Relaxed structures: F-43m InP(111)B on P-3m1 Ge2Sb2Te5(0001)

4 cells of InP(111)B on 4 of Ge2Sb2Te5(0001), with [1-10] along [11-20]; the film is strained by +1.9% and +1.9% in the plane and −1.1% along its normal. The learned potential PET-MAD placed the film on the substrate, for up to three pairs of terminations. DFT then relaxed up to 6 Å on each side of the interface, with the rest of the substrate held and the rest of the film rigid, and the same atoms of each slab alone.

The strained slab of F-43m InP(111)B alone (28 In and 28 P atoms), relaxed in r2SCAN+rVV10:
56
Lattice="8.4865 0 0 -4.2433 7.3495 0 0 0 35.84" pbc="T T F"
In -0.047 4.921 7.139
P 8.457 0.013 8.133
P -2.029 3.759 8.4
P 1.949 3.769 8.389
P -0.031 7.219 8.398
In 4.201 2.469 8.858
In -0.035 2.275 9.28
In -2.317 6.233 9.285
In 2.251 6.235 9.279
P 4.213 2.462 11.553
P -0.028 2.457 11.807
P -2.153 6.137 11.812
P 2.096 6.137 11.806
In 2.094 1.235 12.543
In 6.337 1.235 12.543
In -0.028 4.91 12.543
In 4.215 4.91 12.543
P 2.094 1.235 15.098
P 6.337 1.235 15.098
P -0.028 4.91 15.098
P 4.215 4.91 15.098
In 4.215 0.01 15.903
In 8.459 0.01 15.903
In 2.094 3.685 15.903
In 6.337 3.685 15.903
P 4.216 0.01 18.458
P 8.459 0.01 18.458
P 2.094 3.685 18.458
P 6.337 3.685 18.458
In -0.028 2.46 19.262
In 4.216 2.46 19.262
In -2.149 6.135 19.262
In 2.094 6.135 19.262
P -0.028 2.46 21.817
P 4.216 2.46 21.817
P -2.149 6.135 21.817
P 2.094 6.135 21.817
In 2.094 1.235 22.622
In 6.337 1.235 22.622
In -0.028 4.91 22.622
In 4.215 4.91 22.622
P 2.105 1.237 25.171
P 6.339 1.238 25.17
P -0.022 4.909 25.178
P 4.221 4.903 25.171
In 8.465 0.009 25.937
In 4.223 0.028 26.01
In 2.114 3.676 26.012
In 6.328 3.676 26.012
P 8.47 0.007 28.55
P 4.226 0.259 28.601
P 2.319 3.556 28.603
P 6.136 3.563 28.604
In -0.02 2.634 28.707
In -1.984 6.047 28.707
In 1.947 6.043 28.702

The interface (16 Ge, 28 In, 28 P, 16 Sb and 40 Te atoms), relaxed in r2SCAN+rVV10:
128
Lattice="8.4865 0 0 -4.2433 7.3495 0 0 0 71.68" pbc="T T F"
Te 2.125 1.227 7.36
Te 6.368 1.227 7.36
Te 0.003 4.902 7.36
Te 4.247 4.902 7.36
Sb 0.006 0.004 9.066
Sb 4.249 0.004 9.066
Sb -2.116 3.679 9.066
Sb 2.127 3.679 9.066
Te 0.002 2.452 11.082
Te 4.245 2.452 11.082
Te -2.12 6.127 11.082
Te 2.124 6.127 11.082
Ge 2.122 1.225 12.742
Ge 6.365 1.225 12.742
Ge 0 4.9 12.742
Ge 4.243 4.9 12.742
Te 0 0 14.46
Te 4.243 0 14.46
Te -2.122 3.675 14.46
Te 2.122 3.675 14.46
Ge 0 2.45 16.179
Ge 4.243 2.45 16.179
Ge -2.122 6.125 16.179
Ge 2.122 6.125 16.179
Te 2.122 1.225 17.838
Te 6.365 1.225 17.838
Te 0 4.9 17.838
Te 4.243 4.9 17.838
Sb 0 0 19.868
Sb 4.243 0 19.868
Sb -2.122 3.675 19.868
Sb 2.122 3.675 19.868
Te 0 2.45 21.57
Te 4.243 2.45 21.57
Te -2.122 6.125 21.57
Te 2.122 6.125 21.57
Te 2.122 1.225 24.681
Te 6.365 1.225 24.681
Te 0 4.9 24.681
Te 4.243 4.9 24.681
Sb 0 0 26.383
Sb 4.243 0 26.383
Sb -2.122 3.675 26.383
Sb 2.122 3.675 26.383
Te 0 2.45 28.413
Te 4.243 2.45 28.413
Te -2.122 6.125 28.413
Te 2.122 6.125 28.413
Ge 2.122 1.225 30.072
Ge 6.365 1.225 30.072
Ge 0 4.9 30.072
Ge 4.243 4.9 30.072
Te 0 0 31.791
Te 4.243 0 31.791
Te -2.122 3.675 31.791
Te 2.122 3.675 31.791
Ge 0 2.45 33.51
Ge 4.243 2.45 33.51
Ge -2.122 6.125 33.51
Ge 2.122 6.125 33.51
Te 6.376 1.222 35.136
Te 2.137 1.241 35.164
Te 0.027 4.887 35.174
Te 4.239 4.883 35.164
Sb 4.224 0.023 37.213
Sb 8.462 0.016 37.192
Sb 2.094 3.693 37.185
Sb 6.338 3.681 37.214
Te -0.027 2.427 38.908
Te 4.281 2.433 38.925
Te -2.117 6.127 38.879
Te 2.131 6.164 38.905
P 2.147 1.303 41.432
P 4.21 4.879 41.431
P 0.075 4.883 41.453
In 2.145 3.688 42.466
In -2.107 4.139 42.491
In -3.827 7.136 42.482
In -0.369 7.145 42.49
P -0.015 0.044 44.994
P 4.28 0.041 45.003
P -2.109 3.678 45.006
P 2.136 3.701 45.025
In 0.03 2.489 45.812
In 4.238 2.489 45.813
In 2.134 6.132 45.812
In -2.113 6.157 45.813
P 0.02 2.473 48.371
P 4.264 2.473 48.371
P -2.101 6.148 48.371
P 2.142 6.148 48.371
In 2.142 1.248 49.176
In 6.385 1.248 49.176
In 0.02 4.923 49.176
In 4.264 4.923 49.176
P 2.142 1.248 51.731
P 6.385 1.248 51.731
P 0.02 4.923 51.731
P 4.264 4.923 51.731
In 0.02 0.023 52.536
In 4.264 0.023 52.536
In -2.101 3.698 52.536
In 2.142 3.698 52.536
P 0.02 0.023 55.091
P 4.264 0.023 55.091
P -2.101 3.698 55.091
P 2.142 3.698 55.091
In 0.02 2.473 55.896
In 4.264 2.473 55.896
In -2.101 6.148 55.896
In 2.142 6.148 55.896
P 0.02 2.473 58.451
P 4.264 2.473 58.451
P -2.101 6.148 58.451
P 2.142 6.148 58.451
In 2.141 1.251 59.163
In 0.024 4.922 59.16
In 4.261 4.923 59.159
In 6.386 1.251 59.511
P 2.145 1.256 61.697
P 0.029 4.917 61.697
P 4.261 4.925 61.692
In 2.147 3.7 61.941
P 6.382 1.249 62.261
In -2.102 3.949 62.806
In -0.201 7.243 62.807
In -4.005 7.251 62.807
P -2.106 6.146 64.349

The strained slab of F-43m InP(111)B alone (28 In and 28 P atoms), relaxed in r2SCAN+rVV10:
56
Lattice="8.4865 0 0 -4.2433 7.3495 0 0 0 36" pbc="T T F"
P 2.128 1.334 6.549
P 0.072 4.907 6.547
P 4.196 4.913 6.548
In 2.134 3.717 7.596
In -2.111 4.234 7.601
In -3.785 7.133 7.604
In -0.438 7.134 7.599
P -0.018 0.059 10.107
P 4.29 0.058 10.103
P -2.105 3.678 10.104
P 2.138 3.715 10.152
In 0.034 2.502 10.923
In 4.24 2.5 10.923
In 2.135 6.143 10.923
In -2.108 6.166 10.921
P 0.024 2.483 13.48
P 4.268 2.483 13.48
P -2.097 6.158 13.48
P 2.146 6.158 13.48
In 2.146 1.258 14.285
In 6.39 1.258 14.285
In 0.025 4.933 14.285
In 4.268 4.933 14.285
P 2.146 1.258 16.84
P 6.389 1.258 16.84
P 0.025 4.933 16.84
P 4.268 4.933 16.84
In 0.025 0.033 17.645
In 4.268 0.033 17.645
In -2.097 3.708 17.645
In 2.146 3.708 17.645
P 0.025 0.033 20.2
P 4.268 0.033 20.2
P -2.097 3.708 20.2
P 2.146 3.708 20.2
In 0.025 2.483 21.005
In 4.268 2.483 21.005
In -2.097 6.158 21.005
In 2.146 6.158 21.005
P 0.024 2.483 23.56
P 4.268 2.483 23.56
P -2.097 6.158 23.56
P 2.146 6.158 23.56
In 2.145 1.261 24.272
In 0.028 4.932 24.269
In 4.265 4.933 24.268
In 6.39 1.261 24.62
P 2.15 1.267 26.806
P 0.033 4.927 26.806
P 4.265 4.935 26.801
In 2.152 3.71 27.05
P 6.386 1.259 27.37
In -2.097 3.959 27.915
In -4.001 7.261 27.916
In -0.197 7.254 27.916
P -2.102 6.157 29.458
